Relaxed crystal structures

BaSr2Mn2Si4O14 (C2), relaxed in r2SCAN+U:
{"group": "C2", "cell": {"a": 14.665, "b": 7.789, "c": 5.165, "beta": 93.33}, "sites": [["Ba", "2a", 0, 0.0032, 0], ["Sr", "4c", 0.2039, 0.3246, 0.9814], ["Mn", "2a", 0, 0.53, 0], ["Mn", "2b", 0, 0.3366, 0.5], ["Si", "4c", 0.1309, 0.6532, 0.462], ["Si", "4c", 0.1742, 0.0303, 0.5141], ["O", "4c", 0.0599, 0.3533, 0.1929], ["O", "4c", 0.0621, 0.7055, 0.221], ["O", "4c", 0.0966, 0.146, 0.6347], ["O", "4c", 0.099, 0.5141, 0.6688], ["O", "4c", 0.1623, 0.8306, 0.6236], ["O", "4c", 0.184, 0.0348, 0.2088], ["O", "4c", 0.2272, 0.5886, 0.3301]]}

MnSi2B2O8 (P21/c), relaxed in r2SCAN+U:
{"group": "P2_1/c", "cell": {"a": 7.742, "b": 8.163, "c": 8.349, "beta": 90.19}, "sites": [["Mn", "4e", 0.2449, 0.0766, 0.4183], ["B", "4e", 0.0657, 0.4115, 0.2681], ["Si", "4e", 0.9227, 0.2054, 0.0412], ["Si", "4e", 0.4286, 0.4161, 0.2764], ["B", "4e", 0.5647, 0.2171, 0.0455], ["O", "4e", 0.9821, 0.0637, 0.1615], ["O", "4e", 0.9394, 0.3813, 0.1367], ["O", "4e", 0.0614, 0.2816, 0.3932], ["O", "4e", 0.5159, 0.0913, 0.1579], ["O", "4e", 0.5624, 0.3801, 0.1286], ["O", "4e", 0.4289, 0.2769, 0.4172], ["O", "4e", 0.2698, 0.6918, 0.5281], ["O", "4e", 0.2377, 0.4102, 0.1897]]}
